Relaxed point defects in CuGaAlPO6 (Cc)

Each is one defect in a periodic cell, named by the atoms that it adds and removes. Nearby atoms may have rearranged, and its site needn't be the most stable one. Unless it was free, the lattice is the bulk crystal's, which may come from another functional.

O in place of one Ga atom (Al6Cu6Ga5O37P6, charge -1), loosely relaxed in r2SCAN:
60
Lattice="1.5566 -8.5134 5.2564 1.5566 8.5134 5.2564 -10.618 0 5.2806" pbc="T T T"
Cu -0.53 -0.211 1.48
O -0.928 2.167 2.846
O -2.345 1.758 3.386
Cu -2.228 -0.047 3.658
O -2.085 -1.852 3.79
O -4.787 2.37 4.286
Al -3.135 2.543 4.812
O -2.2 -4.387 5.192
O -2.916 4.218 5.217
Al 0.952 -5.854 5.301
Ga -1.804 -2.591 5.464
O 1.223 -4.241 5.743
O -0.097 -2.154 5.887
O -8.169 -2.386 6.119
O -2.913 1.725 6.365
Cu -3.023 -0.1 6.467
P -2.988 5.124 6.451
P -7.05 -3.277 6.635
O -3.086 -1.937 6.603
O -1.688 5.905 6.577
P 0.899 -3.045 6.706
O 1.114 6.464 6.677
O 0.73 -6.914 6.783
O -5.89 -2.384 7.049
Al -0.235 5.794 7.552
Al -4.279 -2.574 7.699
O -3.194 4.278 7.723
O -7.559 -4.089 7.848
O 0.375 -3.459 8.02
O -8.097 4.369 7.957
O -4.05 -4.276 8.086
Ga -2.922 2.49 8.058
O 0.087 4.144 8.05
Ga -7.286 -5.874 8.231
O -9.165 2.18 8.722
O -5.595 -6.079 8.939
O -1.304 2.249 8.903
P -8.23 3.263 9.047
O -4.23 -1.737 9.235
O -8.473 6.832 9.192
P -4.397 -5.203 9.263
Cu -4.199 0.087 9.282
O -4.138 1.922 9.303
O -6.783 2.736 9.25
P -0.208 3.249 9.264
O -8.434 -6.532 9.516
O 1.028 2.453 9.644
Al -5.417 2.655 10.275
O -8.587 4.042 10.379
O -4.683 -4.347 10.509
Ga -8.322 5.809 10.714
O -4.988 4.275 10.81
Ga -4.294 -2.578 10.866
O -2.598 -2.413 11.582
Cu -5.611 0.005 11.844
O -5.702 1.828 11.826
O -5.564 -1.829 11.923
O -8.398 -2.229 12.024
Al -6.904 -2.489 12.875
Cu -6.922 0.133 14.656

O in place of one Ga atom (Al6Cu6Ga5O37P6, charge -3), loosely relaxed in r2SCAN:
60
Lattice="1.5566 -8.5134 5.2564 1.5566 8.5134 5.2564 -10.618 0 5.2806" pbc="T T T"
Cu -0.789 -0.398 1.103
O -2.391 2.678 3.311
O -1.706 -1.82 3.863
Cu -1.664 0.038 3.942
O -1.609 1.803 4.329
O -4.842 2.458 4.492
Al -3.106 2.629 4.933
O -2.085 -4.402 5.087
Al 0.859 -6.063 5.166
Ga -1.712 -2.636 5.518
O -2.971 4.299 5.554
O 1.086 -4.43 5.738
O -8.195 -2.373 6.115
O 0.345 -7.232 6.244
O -0.146 -2.415 6.445
Cu -3.072 -0.079 6.508
O -3.201 1.76 6.547
O 1.018 6.287 6.5
P -7.065 -3.256 6.625
P 1.218 -3.148 6.553
O -3.063 -1.952 6.58
O -4.421 6.041 6.618
P -3.156 5.193 6.769
O -1.964 6.142 6.926
O -5.872 -2.381 7.031
Al -0.315 5.924 7.544
Al -4.252 -2.57 7.711
O -0.25 4.205 7.843
O -7.854 4.381 7.8
O -7.546 -4.06 7.852
O 1.683 -3.326 7.986
O -3.285 4.329 8.043
O -3.977 -4.267 8.086
Ga -7.275 -5.865 8.192
Ga -2.963 2.505 8.191
O -9.024 2.21 8.501
O -5.537 -6.101 8.775
P -8.051 3.246 8.844
O -1.268 2.216 8.884
O -6.607 2.668 9.037
P -0.198 3.297 9.072
O -8.49 6.791 9.066
O 1.171 2.676 9.161
P -4.413 -5.186 9.253
O -4.176 -1.773 9.273
O -8.379 -6.558 9.432
Cu -4.149 0.051 9.405
O -4.033 1.88 9.535
O -8.331 3.976 10.228
Al -5.422 2.656 10.267
O -4.935 -4.297 10.398
Ga -8.325 5.764 10.576
O -5.022 4.287 10.795
Ga -4.461 -2.591 10.927
O -8.226 -2.303 11.279
Cu -5.765 0.028 11.847
O -5.81 1.859 11.784
O -5.736 -1.79 11.908
Al -7.141 -2.604 12.771
Cu -6.903 0.095 14.545

O in place of one Ga atom (Al6Cu6Ga5O37P6, charge -2, atomic moments summing to 1 μB), loosely relaxed in r2SCAN:
60
Lattice="1.5566 -8.5134 5.2564 1.5566 8.5134 5.2564 -10.618 0 5.2806" pbc="T T T"
Cu -0.696 -0.34 1.174
O -2.177 2.836 3.337
Cu -1.512 0.03 3.685
O -1.643 -1.821 3.842
O -1.679 1.763 4.198
O -4.739 2.426 4.318
Al -3.089 2.665 4.924
O -2.123 -4.372 5.119
Al 0.884 -6.045 5.232
Ga -1.707 -2.614 5.517
O -2.957 4.326 5.513
O 1.048 -4.383 5.717
O -8.228 -2.383 6.125
O 0.524 -7.162 6.445
O -0.156 -2.344 6.445
Cu -3.087 -0.061 6.537
O -3.112 1.774 6.509
O 0.997 6.331 6.487
P -7.094 -3.277 6.607
P 1.193 -3.106 6.555
O -3.076 -1.918 6.558
O -4.355 6.11 6.556
P -3.134 5.214 6.739
O -1.9 6.099 6.931
O -5.889 -2.408 6.974
Al -0.271 5.847 7.561
Al -4.279 -2.567 7.67
O -7.548 -4.073 7.851
O -0.143 4.146 7.9
O -7.891 4.363 7.86
O -3.993 -4.26 8.045
O 1.664 -3.294 7.989
O -3.317 4.336 7.994
Ga -7.256 -5.866 8.209
Ga -3 2.523 8.178
O -9.189 2.242 8.512
O -5.519 -6.095 8.812
O -1.343 2.239 8.943
P -8.172 3.224 8.887
O -6.771 2.567 9.122
O -8.523 6.805 9.083
P -4.357 -5.195 9.217
O -4.223 -1.779 9.241
P -0.224 3.262 9.153
Cu -4.217 0.04 9.341
O 1.081 2.534 9.335
O -8.392 -6.562 9.442
O -4.138 1.867 9.443
Al -5.499 2.615 10.27
O -8.454 3.971 10.264
O -4.754 -4.343 10.433
Ga -8.343 5.752 10.582
O -5.102 4.257 10.768
Ga -4.414 -2.592 10.908
O -8.224 -2.275 11.302
O -5.785 1.815 11.82
O -5.692 -1.83 11.917
Cu -5.736 -0.013 11.862
Al -7.127 -2.607 12.782
Cu -6.918 0.097 14.567

O in place of one Al atom (Al5Cu6Ga6O37P6, charge -1), loosely relaxed in r2SCAN:
60
Lattice="1.5566 -8.5134 5.2564 1.5566 8.5134 5.2564 -10.618 0 5.2806" pbc="T T T"
Cu -0.552 0 1.283
Ga -0.671 2.666 2.893
O -1.971 -1.746 3.809
Cu -1.967 0.079 3.861
O -2.005 1.914 3.914
O 0.703 2.717 4.049
O -4.73 2.366 4.165
Al 1.138 -5.873 4.94
Al -3.211 2.502 5.028
O -2.141 -4.409 5.077
O 1.411 -4.188 5.355
Ga -1.854 -2.616 5.419
O -2.974 4.19 5.43
O -0.14 -2.325 6.033
O 1.104 -6.685 6.508
P 0.962 -3.27 6.504
P -7.087 -2.986 6.5
O -4.341 5.983 6.513
O 0.926 6.677 6.515
O -8.308 -2.011 6.582
O -3.058 -1.954 6.61
Cu -3.133 -0.112 6.59
O -3.243 1.713 6.605
P -3.102 5.103 6.66
O -1.863 5.988 6.739
O -5.877 -2.193 7.055
Al -0.289 5.95 7.517
O 0.409 -4.125 7.654
O -7.389 -4.029 7.651
Al -4.308 -2.567 7.669
Ga -7.131 -5.777 7.884
O -3.23 4.275 7.945
O 0.126 4.295 7.942
O -4.04 -4.282 7.97
O -8.292 4.194 8.144
Ga -2.991 2.488 8.282
O -5.501 -6.19 8.651
O -1.191 2.289 8.69
O -8.321 -6.526 9.072
P -4.37 -5.27 9.095
P -0.131 3.307 9.089
O -8.337 6.819 9.186
O -4.123 -1.853 9.263
O 1.138 2.535 9.409
P -8.471 3.286 9.404
Cu -3.926 -0.057 9.466
O -7.516 2.155 9.481
O -3.724 1.697 9.784
O -5.451 2.068 10.281
O -4.778 -4.486 10.361
O -5.325 4.944 10.427
O -8.459 4.22 10.646
Ga -4.357 -2.757 10.843
Ga -8.229 6.024 10.859
O -5.593 1.603 11.58
Cu -5.701 -0.225 11.713
O -5.719 -2.063 11.825
O -8.485 -2.422 12.245
Al -6.901 -2.647 12.979
Cu -6.749 0.134 14.347

O in place of one P atom (Al6Cu6Ga6O37P5, charge -1), loosely relaxed in r2SCAN:
60
Lattice="1.5566 -8.5134 5.2564 1.5566 8.5134 5.2564 -10.618 0 5.2806" pbc="T T T"
Cu -0.563 0.115 1.336
Ga -0.325 2.918 2.999
O -2.002 -1.579 3.854
Cu -1.798 0.261 3.867
O -1.728 2.122 3.965
O -4.596 2.405 4.202
O 0.989 -3.999 4.805
Al 0.955 -5.817 4.99
Al -3.042 2.629 4.992
O -2.04 -4.28 5.193
O -2.939 4.328 5.425
Ga -1.738 -2.478 5.45
O 0.086 -2.012 5.744
O 0.996 -3.128 6.018
O -8.264 -2.48 6.215
O -3.05 1.752 6.526
O 1 -6.503 6.597
P -7.092 -3.388 6.582
Cu -3.046 -0.086 6.629
P -3.193 5.242 6.635
O 0.944 6.722 6.599
O -3.001 -1.942 6.695
O -5.861 -2.51 6.836
O -1.964 6.135 6.828
Al -0.363 6.069 7.576
Al -4.313 -2.626 7.675
O -7.408 -4.214 7.848
O -3.396 4.376 7.896
O -4.048 -4.326 8.038
O -0.039 4.376 7.991
O -7.932 4.111 8.109
Ga -7.125 -6.015 8.203
O 1.663 -3.862 8.235
Ga -3.059 2.587 8.166
O -5.443 -6.224 8.927
O -1.392 2.461 8.92
O -9.381 2.2 9.032
O -8.736 6.664 9.123
P -4.293 -5.266 9.231
P -0.224 3.405 9.17
O -8.439 -6.644 9.306
O -4.417 -1.854 9.251
Cu -4.3 -0.031 9.264
O -4.226 1.812 9.325
P -8.227 3.172 9.29
O 0.997 2.512 9.363
O -7.005 2.287 9.539
Al -5.492 2.442 10.355
O -4.626 -4.465 10.495
O -8.508 4.024 10.562
O -5.199 4.139 10.706
Ga -8.446 5.871 10.757
Ga -4.589 -2.662 10.934
O -8.303 -2.535 11.349
O -2.874 -2.406 11.678
O -6 -2.115 11.944
O -5.571 1.569 11.876
Cu -5.847 -0.272 11.957
Al -7.447 -2.978 12.958
Cu -7.049 -0.006 14.459

O in place of one P atom (Al6Cu6Ga6O37P5, charge -3), loosely relaxed in r2SCAN:
60
Lattice="1.5566 -8.5134 5.2564 1.5566 8.5134 5.2564 -10.618 0 5.2806" pbc="T T T"
Cu -0.615 -0.013 1.342
Ga -0.621 2.691 2.911
O -1.398 -1.995 4.037
Cu -1.59 -0.169 4.048
O -1.775 1.682 4.001
O -4.586 2.378 4.041
Al -3.068 2.371 4.949
Al 0.726 -5.747 5.001
O -2.346 -4.551 5.023
O 0.352 -4.106 5.184
Ga -1.158 -3.066 5.625
O -2.569 3.943 5.555
O -8.172 -2.28 6.348
O -2.879 -2.139 6.428
Cu -2.999 -0.319 6.416
O 0.917 -6.666 6.532
O -3.315 1.508 6.462
P -6.981 -3.21 6.575
P -2.932 5.013 6.591
O 0.995 6.618 6.632
O -5.728 -2.366 6.755
O -1.71 5.811 7.037
O -0.516 -2.426 7.288
Al -4.13 -2.614 7.516
O 0.721 -3.018 7.68
Al -0.08 5.751 7.743
O -3.543 4.251 7.797
O -4.018 -4.338 7.885
O -7.225 -4.023 7.855
O 0.133 4.007 7.939
O -8.573 4.58 7.939
Ga -7.216 -5.851 8.123
Ga -3.203 2.442 8.052
O 0.356 -4.137 8.572
O -1.49 2.198 8.634
O -5.47 -6.184 8.752
O -9.508 2.478 8.91
P -4.277 -5.267 9.071
O -4.252 -1.831 9.112
O -7.076 2.87 9.066
P -0.328 3.094 9.11
P -8.451 3.569 9.067
Cu -4.404 -0.001 9.184
O -8.496 -6.337 9.326
O -4.457 1.859 9.259
O -8.219 6.982 9.252
O 0.802 2.121 9.468
Al -5.7 2.734 10.146
O -4.55 -4.461 10.341
O -8.592 4.266 10.442
O -5.237 4.368 10.624
Ga -4.176 -2.661 10.779
Ga -8.285 6.057 10.796
O -2.368 -2.52 11.257
O -5.978 1.972 11.697
Cu -6.876 0.342 11.788
O -7.722 -1.213 11.885
O -5.058 -2.191 12.209
Al -6.675 -2.187 12.824
Cu -6.896 0.3 14.517

O in place of one P atom (Al6Cu6Ga6O37P5, charge -2, atomic moments summing to 1 μB), loosely relaxed in r2SCAN:
60
Lattice="1.5566 -8.5134 5.2564 1.5566 8.5134 5.2564 -10.618 0 5.2806" pbc="T T T"
Cu -0.608 -0.003 1.341
Ga -0.61 2.667 2.921
O -1.408 -1.991 4.02
Cu -1.602 -0.169 4.033
O -1.786 1.682 3.986
O -4.602 2.369 4.059
Al 0.707 -5.73 5.009
O -2.373 -4.549 5.003
Al -3.078 2.363 4.951
O 0.321 -4.094 5.257
O -2.555 3.938 5.527
Ga -1.225 -3.066 5.602
O -8.141 -2.265 6.318
O -2.839 -2.155 6.434
Cu -2.964 -0.329 6.42
O 0.936 -6.661 6.53
O -3.299 1.49 6.461
P -6.963 -3.208 6.566
P -2.925 5.001 6.571
O 1.004 6.635 6.631
O -5.701 -2.377 6.735
O -1.703 5.804 7.011
O -0.473 -2.412 7.278
Al -4.116 -2.639 7.505
O 0.716 -3.038 7.626
Al -0.083 5.748 7.723
O -3.536 4.237 7.775
O -4.016 -4.357 7.883
O -7.233 -3.998 7.858
O 0.143 4.008 7.935
O -8.538 4.58 7.958
Ga -7.215 -5.818 8.137
Ga -3.205 2.433 8.051
O 0.359 -4.127 8.523
O -1.486 2.188 8.615
O -5.488 -6.182 8.768
O -9.516 2.497 8.932
P -4.285 -5.272 9.08
O -4.222 -1.834 9.086
O -7.082 2.849 9.105
P -0.34 3.093 9.095
P -8.44 3.57 9.094
Cu -4.371 -0.009 9.16
O -8.522 -6.332 9.313
O -4.453 1.844 9.267
O -8.223 7.004 9.26
O 0.798 2.135 9.473
Al -5.69 2.711 10.167
O -4.562 -4.451 10.341
O -8.591 4.283 10.456
O -5.228 4.341 10.639
Ga -4.164 -2.657 10.759
Ga -8.265 6.067 10.812
O -2.365 -2.533 11.243
O -5.999 1.948 11.724
Cu -6.938 0.348 11.877
O -7.764 -1.205 11.962
O -5.089 -2.115 12.142
Al -6.651 -2.198 12.851
Cu -6.932 0.311 14.542

Cu in place of one O atom (Al6Cu7Ga6O35P6, charge +1), loosely relaxed in r2SCAN:
60
Lattice="1.5566 -8.5134 5.2564 1.5566 8.5134 5.2564 -10.618 0 5.2806" pbc="T T T"
Cu -0.617 -0.129 1.319
Ga -0.508 2.463 2.897
O -1.868 -1.831 3.939
Cu -1.822 -0.015 3.996
O -1.781 1.823 4.024
O -4.605 2.504 4.122
Cu -2.102 4.667 4.415
Al -3.105 2.441 4.946
Al 0.95 -5.944 5.016
O -2.111 -4.448 5.207
O 1.172 -4.298 5.628
Ga -1.884 -2.663 5.56
P -2.975 5.261 6.344
O -8.297 -2.338 6.37
O 0.873 -6.819 6.528
O -0.294 -2.433 6.49
O -3.129 1.741 6.515
P -7.117 -3.27 6.597
Cu -3.097 -0.088 6.571
O 0.989 6.551 6.645
O -3.109 -1.922 6.661
O -1.774 6.144 6.739
P 0.895 -3.323 6.763
O -5.883 -2.401 6.756
O -3.314 4.326 7.521
Al -4.402 -2.536 7.645
Al -0.279 5.907 7.632
O -7.352 -4.097 7.878
O -4.112 -4.224 8.028
O -8.147 4.238 8.011
O -0.08 4.208 7.982
O 0.542 -4.192 8.067
Ga -3.048 2.602 8.13
Ga -7.113 -5.9 8.183
O -9.486 2.319 8.922
O -1.411 2.307 8.903
O -5.464 -6.137 8.962
P -4.32 -5.172 9.213
O -4.474 -1.697 9.171
Cu -4.389 0.13 9.215
P -8.337 3.29 9.204
P -0.257 3.263 9.179
O -8.376 6.782 9.215
O -8.373 -6.557 9.319
O -4.315 1.978 9.259
O -7.092 2.454 9.416
O 1.016 2.457 9.379
Al -5.58 2.61 10.275
O -4.569 -4.367 10.498
O -8.667 4.112 10.464
O -5.369 4.307 10.651
Ga -4.359 -2.554 10.783
Ga -8.349 5.899 10.818
O -2.614 -2.326 11.355
O -5.616 1.774 11.812
O -5.659 -1.908 11.878
Cu -5.645 -0.056 11.853
O -8.512 -2.473 12.336
Al -6.859 -2.574 12.946
Cu -6.812 0.102 14.522

Cu in place of one O atom (Al6Cu7Ga6O35P6, charge -1), loosely relaxed in r2SCAN:
60
Lattice="1.5566 -8.5134 5.2564 1.5566 8.5134 5.2564 -10.618 0 5.2806" pbc="T T T"
Cu -0.364 -0.073 1.523
Ga -0.031 2.287 3.069
Cu 0.948 0.131 3.658
O -1.784 -1.771 4.003
Cu -1.497 0.102 4.04
O -1.664 2.01 4.013
O -4.542 2.522 4.115
Al -2.967 2.651 4.93
Al 0.947 -5.908 5.026
O -2.168 -4.379 5.287
O 1.121 -4.189 5.349
O -2.8 4.348 5.392
Ga -1.748 -2.605 5.627
O -8.301 -2.339 6.254
O 1.139 -6.735 6.527
P -7.13 -3.283 6.491
Cu -3.057 -0.013 6.538
O -3.082 1.819 6.488
O -0.215 -2.507 6.624
O -3.079 -1.856 6.637
P -3.065 5.266 6.589
P 1.043 -3.397 6.676
O -5.86 -2.451 6.654
O 0.953 6.565 6.661
O -1.833 6.104 6.901
Al -4.37 -2.542 7.573
Al -0.278 5.932 7.708
O -7.36 -4.089 7.783
O -3.434 4.422 7.826
O 1.02 -4.31 7.882
O -4.06 -4.223 7.971
Ga -7.104 -5.885 8.131
Ga -3.125 2.626 8.131
O -0.082 4.218 8.085
O -7.989 4.325 8.05
O -5.425 -6.117 8.888
O -1.518 2.381 9.011
O -4.472 -1.727 9.125
Cu -4.485 0.107 9.123
O -4.503 1.953 9.128
P -8.528 3.335 9.14
O -8.442 -6.511 9.192
P -4.25 -5.172 9.164
O -8.467 6.832 9.161
P -0.318 3.292 9.29
O -7.34 2.377 9.464
O 0.912 2.419 9.522
Al -5.749 2.591 10.181
O -4.555 -4.351 10.435
O -8.789 4.164 10.444
O -5.421 4.28 10.551
Ga -4.314 -2.55 10.762
Ga -8.435 5.94 10.772
O -2.656 -2.287 11.522
O -5.624 1.798 11.747
Cu -5.611 -0.027 11.807
O -5.579 -1.865 11.875
O -8.358 -2.459 12.025
Al -6.84 -2.536 12.885
Cu -6.886 0.15 14.456

Cu in place of one O atom (Al6Cu7Ga6O35P6, charge -3), loosely relaxed in r2SCAN:
60
Lattice="1.5566 -8.5134 5.2564 1.5566 8.5134 5.2564 -10.618 0 5.2806" pbc="T T T"
Ga -0.651 2.588 2.761
Cu -1.702 0.096 3.124
O -1.976 -1.745 4.065
O -1.637 2.011 4.242
O -4.541 2.429 4.238
Al 1.048 -5.743 4.931
Al -2.978 2.583 5.092
O 1.296 -4.024 5.425
O -2.045 -4.398 5.481
O -2.927 4.301 5.486
Ga -1.74 -2.554 5.629
O -8.177 -2.352 6.282
Cu 0.481 -7.347 6.381
O -0.132 -2.223 6.426
Cu 0.666 7.522 6.371
P -6.993 -3.264 6.46
O -5.7 -2.436 6.578
P 1.061 -3.154 6.674
O -3.018 1.781 6.667
P -3.198 5.198 6.696
O -2.954 -1.867 6.812
Cu -3.01 -0.037 6.782
O 1.039 5.649 6.852
O -2.032 6.115 6.958
Al -4.29 -2.612 7.599
O -8.058 4.33 7.75
O -7.106 -4.077 7.763
Al -0.429 5.967 7.76
O 0.835 -3.975 7.939
O -3.539 4.318 7.921
O -3.925 -4.285 8.002
Ga -7.055 -5.908 8.061
O -0.742 4.255 8.232
Ga -2.931 2.603 8.3
O -5.316 -6.248 8.689
O -9.449 2.475 8.738
P -8.263 3.379 8.954
P -4.224 -5.281 9.136
O -4.458 -1.808 9.133
O -6.995 2.496 9.075
O -8.061 6.876 9.094
O -8.315 -6.395 9.187
Cu -4.358 0.029 9.21
O 1.054 2.821 9.239
O -4.274 1.868 9.297
O -1.427 2.233 9.342
P -0.357 3.355 9.397
Al -5.61 2.623 10.12
O -8.361 4.205 10.229
O -4.699 -4.478 10.368
O -5.264 4.291 10.525
Ga -4.416 -2.69 10.734
Ga -8.368 6.042 10.75
Cu -5.66 -0.009 11.609
O -2.856 -2.428 11.651
O -5.687 -1.84 11.675
O -5.735 1.815 11.668
O -8.361 -2.222 12.155
Al -6.787 -2.451 12.876
Cu -7.335 0.128 15.127

Cu in place of one O atom (Al6Cu7Ga6O35P6, charge -2, atomic moments summing to 0.7 μB), loosely relaxed in r2SCAN:
60
Lattice="1.5566 -8.5134 5.2564 1.5566 8.5134 5.2564 -10.618 0 5.2806" pbc="T T T"
Cu -0.301 -0.873 1.639
Ga -0.714 2.789 2.697
Cu -1.674 0.16 3.494
O 1.013 2.58 3.527
O -2.032 -1.748 3.901
O -1.752 2.028 4.104
O -4.653 2.347 4.302
Al 0.97 -5.788 4.978
Al -3.062 2.541 5.062
O 1.225 -4.058 5.328
O -2.065 -4.315 5.417
O -2.937 4.262 5.377
Ga -1.752 -2.483 5.526
O -8.058 -2.301 6.101
O -0.076 -2.099 6.172
P -6.968 -3.307 6.391
Cu 0.502 -7.382 6.525
P 1.065 -3.072 6.501
O -5.638 -2.562 6.565
O -2.994 1.78 6.649
P -3.078 5.209 6.569
O -1.806 6.022 6.734
O -2.926 -1.875 6.787
Cu -2.99 -0.041 6.777
O 1.294 5.717 7.029
Al -4.242 -2.653 7.609
O -7.252 -4.083 7.69
Al -0.316 5.814 7.679
O 0.788 -3.791 7.826
O -8.103 4.337 7.827
O -3.414 4.397 7.842
Ga -7.165 -5.893 8.083
O -3.915 -4.318 8.066
O -0.551 4.129 8.154
Ga -3.039 2.63 8.274
O -5.45 -6.163 8.797
P -8.345 3.383 9.017
O -4.462 -1.823 9.134
O -7.135 2.432 9.131
O -8.383 6.853 9.127
O -8.429 -6.448 9.2
P -4.285 -5.276 9.213
Cu -4.423 0.014 9.156
O -4.413 1.855 9.184
O -1.592 2.317 9.399
O 0.923 2.569 9.43
P -0.405 3.303 9.423
Al -5.699 2.563 10.12
O -8.389 4.183 10.317
O -4.66 -4.431 10.452
O -5.26 4.22 10.477
Ga -4.324 -2.641 10.771
Ga -8.299 6.005 10.776
O -2.677 -2.338 11.547
Cu -5.583 -0.024 11.692
O -5.749 1.79 11.691
O -8.281 -2.234 11.909
O -5.522 -1.847 11.859
Al -6.82 -2.455 12.862
Cu -7.301 0.114 15.296

Cu in place of one Ga atom (Al6Cu7Ga5O36P6, charge -2), loosely relaxed in r2SCAN:
60
Lattice="1.5566 -8.5134 5.2564 1.5566 8.5134 5.2564 -10.618 0 5.2806" pbc="T T T"
Cu -0.617 -0.165 1.253
Cu -0.621 2.668 2.964
O -1.969 -1.814 3.836
Cu -1.931 0.022 4.009
O -1.885 1.794 4.195
O -4.702 2.433 4.166
Al -3.165 2.504 5.03
Al 0.914 -5.985 5.083
O -2.091 -4.401 5.147
O 1.177 -4.274 5.38
O -2.964 4.225 5.408
Ga -1.766 -2.599 5.475
O -0.096 -2.256 6.116
O -8.212 -2.315 6.214
O 0.765 -6.91 6.497
P 1.016 -3.253 6.533
Cu -3.116 -0.081 6.541
P -7.06 -3.238 6.578
O -3.021 -1.944 6.636
O -3.364 1.751 6.619
P -3.07 5.19 6.582
O 1.033 6.484 6.61
O -1.809 6.035 6.686
O -5.836 -2.362 6.829
Al -4.295 -2.554 7.638
Al -0.293 5.899 7.555
O -7.394 -4.038 7.854
O 0.722 -3.889 7.853
O -0.074 4.2 7.927
O -3.294 4.413 7.898
O -4.109 -4.256 8.014
O -8.071 4.269 7.973
Ga -7.216 -5.852 8.194
Ga -3.056 2.6 8.194
O -5.537 -6.117 8.912
O -9.335 2.276 8.912
O -1.382 2.302 8.886
P -8.239 3.242 9.126
P -0.232 3.278 9.142
O -8.488 6.745 9.134
P -4.356 -5.2 9.203
O -4.314 -1.741 9.188
O -6.884 2.501 9.241
O -8.419 -6.581 9.309
Cu -4.255 0.086 9.307
O 1.024 2.458 9.322
O -4.174 1.92 9.455
Al -5.527 2.623 10.293
O -4.651 -4.363 10.465
O -8.407 4.055 10.457
O -5.189 4.301 10.691
Ga -8.334 5.861 10.735
Ga -4.318 -2.585 10.816
O -2.685 -2.361 11.626
O -5.727 1.808 11.828
O -8.305 -2.414 11.87
O -5.569 -1.871 11.911
Cu -5.646 -0.025 11.878
Al -6.876 -2.59 12.844
Cu -6.922 0.072 14.528

Cu in place of one Ga atom (Al6Cu7Ga5O36P6, charge -1, atomic moments summing to 1 μB), loosely relaxed in r2SCAN:
60
Lattice="1.5566 -8.5134 5.2564 1.5566 8.5134 5.2564 -10.618 0 5.2806" pbc="T T T"
Cu -0.748 -0.031 1.332
Cu -0.555 2.547 2.909
O -1.95 -1.847 3.867
Cu -1.898 -0.023 3.947
O 1.104 2.42 3.883
O -1.859 1.762 4.07
O -4.665 2.404 4.174
Al 0.9 -5.92 4.994
Al -3.106 2.485 4.986
O -2.056 -4.448 5.123
O 1.22 -4.217 5.265
O -2.879 4.197 5.359
Ga -1.768 -2.658 5.495
O -0.12 -2.336 6.224
O -8.205 -2.27 6.259
O 0.616 -6.755 6.473
P 1.072 -3.279 6.485
P -3.037 5.164 6.535
P -7.077 -3.242 6.586
O -3.026 -1.978 6.634
Cu -3.1 -0.127 6.566
O -3.241 1.702 6.558
O 1.004 6.633 6.64
O -1.785 6.018 6.671
O -5.831 -2.404 6.843
Al -0.284 5.906 7.56
Al -4.295 -2.582 7.653
O -7.426 -4.062 7.845
O 0.895 -4.059 7.76
O -3.289 4.375 7.837
O -0.047 4.206 7.895
O -4.065 -4.277 8.034
O -8.163 4.282 8.081
Ga -7.174 -5.861 8.192
Ga -3.066 2.569 8.151
O -1.385 2.298 8.841
O -5.507 -6.13 8.926
P -0.227 3.261 9.09
P -4.319 -5.222 9.219
O -4.329 -1.748 9.192
O 1.032 2.431 9.239
O -8.507 6.799 9.154
O -8.388 -6.569 9.331
Cu -4.321 0.082 9.271
O -4.286 1.928 9.338
P -8.343 3.336 9.294
O -7.056 2.505 9.411
Al -5.57 2.623 10.292
O -4.61 -4.392 10.487
O -8.481 4.189 10.584
O -5.249 4.311 10.675
Ga -4.31 -2.602 10.816
Ga -8.334 5.996 10.797
O -2.645 -2.393 11.556
O -5.658 1.787 11.831
O -8.291 -2.395 11.866
O -5.543 -1.9 11.946
Cu -5.596 -0.049 11.88
Al -6.875 -2.569 12.877
Cu -6.902 0.11 14.483

Cu in place of one Al atom (Al5Cu7Ga6O36P6, charge -2), loosely relaxed in r2SCAN:
60
Lattice="1.5566 -8.5134 5.2564 1.5566 8.5134 5.2564 -10.618 0 5.2806" pbc="T T T"
Cu -0.644 0.012 1.191
Ga -0.581 2.641 2.929
O 1.009 2.35 3.74
O -1.893 -1.738 3.816
Cu -1.878 0.087 3.925
O -1.862 1.924 4.018
O -4.608 2.408 4.103
Al 1.134 -5.804 5.021
O -2.096 -4.423 4.982
Al -3.136 2.554 5.021
Ga -1.909 -2.641 5.419
O -2.915 4.247 5.426
O 1.363 -4.123 5.51
O -0.289 -2.374 6.257
O 0.859 6.684 6.418
O 0.872 -6.667 6.528
O -3.218 -1.988 6.498
Cu -3.195 -0.131 6.545
O -3.185 1.703 6.541
O -4.389 5.916 6.572
P -7.236 -3.203 6.72
P 0.916 -3.22 6.671
P -3.09 5.122 6.68
O -8.485 -2.273 6.753
O -1.917 6.101 6.763
O -5.995 -2.334 7.033
O 2.035 -2.255 7.042
Al -0.32 6.01 7.492
Al -4.39 -2.609 7.645
O 0.129 4.353 7.831
O -4.054 -4.31 7.937
O -7.365 -4.196 7.902
O 0.531 -4.095 7.879
O -8.448 4.275 7.947
O -3.088 4.265 7.945
Ga -7.121 -6.03 8.012
Ga -2.887 2.428 8.225
O -1.05 2.272 8.57
O -5.408 -6.268 8.738
P -0.056 3.343 8.971
P -4.316 -5.289 9.097
O -4.174 -1.876 9.217
O -7.132 2.523 9.177
P -8.385 3.303 9.162
O -8.229 6.783 9.214
O 1.27 2.659 9.259
O -8.195 -6.555 9.436
Cu -4.029 -0.048 9.394
O -3.759 1.719 9.595
Cu -5.287 2.794 10.086
O -4.681 -4.497 10.37
O -8.661 4.149 10.447
O -5.603 4.673 10.624
Ga -4.381 -2.73 10.823
Ga -8.308 5.905 10.835
O -5.845 1.618 11.748
O -5.766 -2.029 11.752
Cu -5.747 -0.161 11.767
Al -6.941 -2.528 12.933
Cu -6.69 0.11 14.558
